Relaxed crystal structures

In2SbTe2 (P-3m1), relaxed in r2SCAN+rVV10:
{"group": "P-3m1", "cell": {"a": 4.183, "c": 9.983}, "sites": [["In", "2d", "1/3", "2/3", 0.195], ["Sb", "1a", 0, 0, 0], ["Te", "2d", "1/3", "2/3", 0.6459]]}

In2SbTe2 (R-3m), relaxed in r2SCAN+rVV10:
{"group": "R-3m", "cell": {"a": 4.276, "c": 67.178}, "sites": [["Sb", "6c", 0, 0, 0.6781], ["Te", "6c", 0, 0, 0.0582], ["In", "6c", 0, 0, 0.7458], ["In", "6c", 0, 0, 0.7871], ["Te", "6c", 0, 0, 0.1413]]}

In2SbTe2 (P-3m1), relaxed in r2SCAN+rVV10:
{"group": "P-3m1", "cell": {"a": 4.475, "c": 20.142}, "sites": [["Sb", "2c", 0, 0, 0.0687], ["In", "2d", "1/3", "2/3", 0.1316], ["Te", "2d", "2/3", "1/3", 0.219], ["In", "2d", "2/3", "1/3", 0.3548], ["Te", "2d", "1/3", "2/3", 0.4178]]}

In2SbTe2 (C2/m), relaxed in r2SCAN+rVV10:
{"group": "C2/m", "cell": {"a": 29.349, "b": 4.38, "c": 5.04, "beta": 89.37}, "sites": [["In", "4i", 0.0456, 0, 0.8897], ["Te", "4i", 0.5579, 0, 0.5184], ["In", "4i", 0.6512, 0, 0.3712], ["Te", "4i", 0.1416, 0, 0.009], ["Sb", "4i", 0.7322, 0, 0.6621]]}

In2SbTe2 (Cm), relaxed in r2SCAN+rVV10:
{"group": "Cm", "cell": {"a": 7.501, "b": 13.644, "c": 7.399, "beta": 110.22}, "sites": [["In", "4b", 0.244, 0.1542, 0.244], ["In", "4b", 0.8012, 0.1552, 0.7681], ["Te", "4b", 0.8447, 0.1539, 0.1674], ["Te", "4b", 0.3984, 0.156, 0.6529], ["Sb", "2a", 0.3389, 0, 0.0394], ["Sb", "2a", 1.0111, 0, 0.6874]]}

In2SbTe2 (C2/m), relaxed in r2SCAN+rVV10:
{"group": "C2/m", "cell": {"a": 23.446, "b": 4.246, "c": 7.689, "beta": 106.94}, "sites": [["In", "4i", -0.0008, 0, 0.1764], ["In", "4i", 0.6454, 0, 0.1345], ["Te", "4i", 0.1233, 0, 0.357], ["Te", "4i", 0.4286, 0, 0.2448], ["Sb", "4i", 0.7653, 0, 0.1332]]}

In2SbTe2 (P-3m1), relaxed in r2SCAN+rVV10:
{"group": "P-3m1", "cell": {"a": 4.309, "c": 173.604}, "sites": [["Sb", "2d", "1/3", "2/3", 0.0066], ["Sb", "2c", 0, 0, 0.0153], ["Sb", "2d", "2/3", "1/3", 0.0285], ["Sb", "2d", "1/3", "2/3", 0.0372], ["Sb", "2c", 0, 0, 0.0504], ["Sb", "2d", "2/3", "1/3", 0.0591], ["Sb", "2d", "1/3", "2/3", 0.0725], ["Sb", "2c", 0, 0, 0.0812], ["Te", "2d", "2/3", "1/3", 0.0991], ["In", "2c", 0, 0, 0.1071], ["In", "2c", 0, 0, 0.1231], ["Te", "2d", "2/3", "1/3", 0.131], ["Te", "2c", 0, 0, 0.1503], ["In", "2d", "1/3", "2/3", 0.1582], ["In", "2d", "1/3", "2/3", 0.1743], ["Te", "2c", 0, 0, 0.1822], ["Te", "2d", "1/3", "2/3", 0.2015], ["In", "2d", "2/3", "1/3", 0.2095], ["In", "2d", "2/3", "1/3", 0.2255], ["Te", "2d", "1/3", "2/3", 0.2334], ["Te", "2d", "2/3", "1/3", 0.2527], ["In", "2c", 0, 0, 0.2607], ["In", "2c", 0, 0, 0.2767], ["Te", "2d", "2/3", "1/3", 0.2847], ["Te", "2c", 0, 0, 0.304], ["In", "2d", "1/3", "2/3", 0.3119], ["In", "2d", "1/3", "2/3", 0.3279], ["Te", "2c", 0, 0, 0.3359], ["Te", "2d", "1/3", "2/3", 0.3552], ["In", "2d", "2/3", "1/3", 0.3632], ["In", "2d", "2/3", "1/3", 0.3792], ["Te", "2d", "1/3", "2/3", 0.3871], ["Te", "2d", "2/3", "1/3", 0.4067], ["In", "2d", "1/3", "2/3", 0.4147], ["In", "2d", "1/3", "2/3", 0.4307], ["Te", "2d", "2/3", "1/3", 0.4387], ["Te", "2d", "1/3", "2/3", 0.4583], ["In", "2d", "2/3", "1/3", 0.4662], ["In", "2d", "2/3", "1/3", 0.4822], ["Te", "2d", "1/3", "2/3", 0.4902]]}

In2SbTe2 (Cm), relaxed in r2SCAN+rVV10:
{"group": "Cm", "cell": {"a": 15.852, "b": 4.301, "c": 11.348, "beta": 108.99}, "sites": [["In", "2a", 0, 0, 0], ["In", "2a", 0.5572, 0, 0.7401], ["In", "2a", 0.0985, 0, 0.4068], ["In", "2a", 0.3445, 0, 0.3353], ["Te", "2a", 0.4146, 0, 0.8429], ["Te", "2a", 0.995, 0, 0.5729], ["Te", "2a", 0.9394, 0, 0.2046], ["Te", "2a", 0.7153, 0, 0.4461], ["Sb", "2a", 0.1895, 0, 1.0675], ["Sb", "2a", 0.7266, 0, 0.9226]]}

In2SbTe2 (Pm), relaxed in r2SCAN+rVV10:
{"group": "Pm", "cell": {"a": 7.408, "b": 4.284, "c": 23.273, "beta": 93.01}, "sites": [["In", "1a", 0.3433, 0, 0.0603], ["In", "1b", 0.8441, 0.5, 0.0589], ["In", "1a", 0.3243, 0, 0.9408], ["In", "1b", 0.8234, 0.5, 0.9394], ["Te", "1a", 0.0182, 0, 0.1198], ["Te", "1b", 0.522, 0.5, 0.1197], ["Te", "1a", 0.9823, 0, 0.8799], ["Te", "1b", 0.4785, 0.5, 0.8799], ["Te", "1a", 0.3779, 0, 0.2584], ["Te", "1b", 0.8822, 0.5, 0.2783], ["Te", "1a", 0.2874, 0, 0.7231], ["Te", "1b", 0.7917, 0.5, 0.743], ["In", "1a", 0.0797, 0, 0.331], ["In", "1b", 0.5333, 0.5, 0.3239], ["In", "1a", 0.6361, 0, 0.6776], ["In", "1b", 0.0898, 0.5, 0.6705], ["Sb", "1a", 0.206, 0, 0.4478], ["Sb", "1b", 0.4653, 0.5, 0.4427], ["Sb", "1a", 0.7043, 0, 0.5588], ["Sb", "1b", 0.9635, 0.5, 0.5538]]}

InTe (Pnnm), relaxed in r2SCAN+rVV10:
{"group": "Pnnm", "cell": {"a": 4.858, "b": 11.708, "c": 4.438}, "sites": [["In", "4g", 0.8949, 0.1136, 0], ["Te", "4g", 0.0164, 0.3526, 0]]}
